Relaxed structures from a DFT study of a neutral P atom on Ge's site in clean Ge(001)-2×1

They can include metastable forms and reference structures, such as a clean host or a free molecule. Learned potentials proposed many of the starting structures, and made any amorphous part.

A slab (Ge111H16P), relaxed in r2SCAN+rVV10 with the first 32 atoms held:
128
Lattice="11.3144 0 0 0 11.3144 0 0 0 32.5" pbc="T T F"
H 3.415 0.586 6
H 9.072 0.586 6
H 5.071 2.242 6
H 10.728 2.242 6
H 0.586 3.415 6
H 6.244 3.415 6
H 2.242 5.071 6
H 7.899 5.071 6
H 3.415 6.244 6
H 9.072 6.244 6
H 5.071 7.899 6
H 10.728 7.899 6
H 0.586 9.072 6
H 6.244 9.072 6
H 2.242 10.728 6
H 7.899 10.728 6
Ge 4.243 1.414 7
Ge 9.9 1.414 7
Ge 1.414 4.243 7
Ge 7.072 4.243 7
Ge 4.243 7.072 7
Ge 9.9 7.072 7
Ge 1.414 9.9 7
Ge 7.072 9.9 7
Ge 0 0 8.414
Ge 5.657 0 8.414
Ge 2.829 2.829 8.414
Ge 8.486 2.829 8.414
Ge 0 5.657 8.414
Ge 5.657 5.657 8.414
Ge 2.829 8.486 8.414
Ge 8.486 8.486 8.414
Ge 1.414 1.413 9.815
Ge 7.074 1.423 9.831
Ge 4.243 4.243 9.817
Ge 9.892 4.241 9.823
Ge 1.423 7.073 9.831
Ge 7.072 7.072 9.81
Ge 4.241 9.892 9.824
Ge 9.901 9.901 9.823
Ge 8.488 0.003 11.234
Ge 5.637 2.833 11.245
Ge 11.312 2.826 11.221
Ge 2.833 5.637 11.245
Ge 8.481 5.676 11.231
Ge 0.003 8.487 11.234
Ge 5.677 8.48 11.231
Ge 2.827 11.311 11.221
Ge 4.235 1.399 12.644
Ge 9.898 1.427 12.639
Ge 1.4 4.234 12.644
Ge 9.905 7.067 12.642
Ge 1.428 9.897 12.64
Ge 7.069 9.904 12.642
Ge 7.063 4.262 12.66
Ge 4.262 7.063 12.66
Ge 2.825 2.824 14.04
P 5.659 5.659 14.044
Ge 8.47 8.469 14.036
Ge 0.005 0.003 14.055
Ge 8.493 2.843 14.081
Ge 11.31 5.651 14.058
Ge 2.844 8.492 14.082
Ge 5.652 11.309 14.058
Ge 4.259 4.257 15.434
Ge 1.417 1.415 15.497
Ge 7.077 1.406 15.451
Ge 9.915 4.243 15.499
Ge 7.051 7.049 15.473
Ge 1.407 7.076 15.452
Ge 4.245 9.913 15.499
Ge 9.891 9.89 15.45
Ge 5.68 2.836 16.845
Ge 2.838 5.678 16.845
Ge 2.823 0.002 16.922
Ge 0.003 2.821 16.921
Ge 8.474 5.633 16.909
Ge 5.635 8.472 16.909
Ge 11.311 8.489 16.855
Ge 8.49 11.309 16.854
Ge 9.877 1.385 18.303
Ge 4.259 1.452 18.287
Ge 7.049 4.214 18.315
Ge 1.454 4.257 18.287
Ge 4.216 7.047 18.315
Ge 9.907 7.1 18.286
Ge 1.387 9.875 18.304
Ge 7.102 9.905 18.285
Ge 5.676 0.016 19.688
Ge 8.442 2.773 19.724
Ge 2.879 2.877 19.721
Ge 5.637 5.635 19.72
Ge 0.018 5.674 19.689
Ge 2.775 8.44 19.724
Ge 8.532 8.53 19.72
Ge 11.293 11.292 19.717
Ge 1.429 1.429 21.028
Ge 9.893 4.227 21.025
Ge 7.086 7.086 21.033
Ge 4.227 9.892 21.024
Ge 7.049 1.382 21.221
Ge 4.262 4.26 21.233
Ge 1.384 7.047 21.222
Ge 9.919 9.918 21.23
Ge 2.827 0.002 22.409
Ge 0.001 2.827 22.41
Ge 8.489 5.654 22.407
Ge 5.654 8.489 22.407
Ge 5.656 2.819 22.677
Ge 2.82 5.654 22.677
Ge 11.311 8.481 22.681
Ge 8.483 11.309 22.681
Ge 4.089 1.433 24.002
Ge 9.877 1.564 23.998
Ge 1.436 4.087 24.003
Ge 7.224 4.213 23.992
Ge 9.746 7.089 24.002
Ge 4.215 7.223 23.992
Ge 7.091 9.744 24.002
Ge 1.566 9.875 23.996
Ge 0.698 0.696 24.745
Ge 10.613 4.952 24.745
Ge 6.351 6.349 24.732
Ge 4.956 10.611 24.746
Ge 2.373 2.37 25.603
Ge 8.937 3.278 25.597
Ge 8.023 8.021 25.596
Ge 3.28 8.935 25.596

A slab (Ge111H16P), relaxed in r2SCAN+rVV10 with the first 32 atoms held:
128
Lattice="11.3144 0 0 0 11.3144 0 0 0 32.5" pbc="T T F"
H 3.415 0.586 6
H 9.072 0.586 6
H 5.071 2.242 6
H 10.728 2.242 6
H 0.586 3.415 6
H 6.244 3.415 6
H 2.242 5.071 6
H 7.899 5.071 6
H 3.415 6.244 6
H 9.072 6.244 6
H 5.071 7.899 6
H 10.728 7.899 6
H 0.586 9.072 6
H 6.244 9.072 6
H 2.242 10.728 6
H 7.899 10.728 6
Ge 4.243 1.414 7
Ge 9.9 1.414 7
Ge 1.414 4.243 7
Ge 7.072 4.243 7
Ge 4.243 7.072 7
Ge 9.9 7.072 7
Ge 1.414 9.9 7
Ge 7.072 9.9 7
Ge 0 0 8.414
Ge 5.657 0 8.414
Ge 2.829 2.829 8.414
Ge 8.486 2.829 8.414
Ge 0 5.657 8.414
Ge 5.657 5.657 8.414
Ge 2.829 8.486 8.414
Ge 8.486 8.486 8.414
Ge 1.414 1.413 9.815
Ge 7.074 1.423 9.831
Ge 4.243 4.242 9.817
Ge 9.892 4.241 9.824
Ge 1.423 7.073 9.83
Ge 7.072 7.071 9.81
Ge 4.241 9.891 9.824
Ge 9.901 9.901 9.822
Ge 8.488 0.003 11.234
Ge 5.638 2.833 11.244
Ge 11.312 2.827 11.221
Ge 2.833 5.637 11.244
Ge 8.481 5.677 11.232
Ge 0.003 8.488 11.234
Ge 5.677 8.48 11.232
Ge 2.827 11.312 11.221
Ge 4.236 1.399 12.643
Ge 9.898 1.428 12.639
Ge 1.4 4.235 12.643
Ge 9.906 7.068 12.642
Ge 1.429 9.898 12.639
Ge 7.069 9.905 12.642
Ge 7.063 4.261 12.66
Ge 4.262 7.062 12.66
Ge 2.832 2.831 14.038
P 5.667 5.667 14.045
Ge 8.477 8.476 14.037
Ge 0.013 0.012 14.054
Ge 8.486 2.837 14.081
Ge 11.304 5.646 14.059
Ge 2.838 8.486 14.081
Ge 5.647 11.303 14.058
Ge 4.267 4.266 15.432
Ge 9.899 9.899 15.45
Ge 1.426 1.424 15.496
Ge 7.071 1.4 15.452
Ge 9.908 4.237 15.498
Ge 1.401 7.07 15.452
Ge 7.059 7.058 15.474
Ge 4.238 9.906 15.498
Ge 5.682 2.84 16.844
Ge 2.84 5.681 16.844
Ge 2.825 0.004 16.921
Ge 0.005 2.824 16.921
Ge 8.477 5.635 16.909
Ge 5.637 8.475 16.909
Ge 11.312 8.492 16.854
Ge 8.492 11.311 16.854
Ge 9.881 1.386 18.303
Ge 4.263 1.453 18.285
Ge 7.05 4.218 18.315
Ge 1.455 4.262 18.285
Ge 4.22 7.048 18.315
Ge 9.911 7.102 18.286
Ge 1.388 9.88 18.303
Ge 7.103 9.909 18.286
Ge 5.709 0.05 19.693
Ge 8.475 2.805 19.716
Ge 2.852 2.851 19.713
Ge 5.61 5.609 19.726
Ge 0.051 5.707 19.693
Ge 2.807 8.473 19.716
Ge 8.504 8.503 19.714
Ge 11.267 11.266 19.723
Ge 1.401 1.402 21.03
Ge 9.925 4.262 21.022
Ge 7.056 7.059 21.035
Ge 4.26 9.927 21.022
Ge 7.093 1.428 21.22
Ge 4.222 4.221 21.232
Ge 1.428 7.093 21.22
Ge 9.879 9.879 21.23
Ge 2.83 0.005 22.409
Ge 0.004 2.834 22.409
Ge 8.493 5.66 22.406
Ge 5.657 8.497 22.406
Ge 5.66 2.823 22.675
Ge 2.824 5.659 22.676
Ge 0 8.484 22.68
Ge 8.485 11.313 22.68
Ge 4.269 1.262 24.003
Ge 10.054 1.393 23.995
Ge 1.265 4.266 24.002
Ge 7.056 4.39 23.99
Ge 9.925 6.919 24.003
Ge 4.392 7.053 23.991
Ge 6.921 9.922 24.003
Ge 1.395 10.052 23.996
Ge 2.133 2.13 24.743
Ge 9.189 3.527 24.741
Ge 7.788 7.785 24.74
Ge 3.53 9.186 24.741
Ge 0.457 0.455 25.595
Ge 10.861 5.201 25.602
Ge 6.111 6.109 25.583
Ge 5.203 10.858 25.602
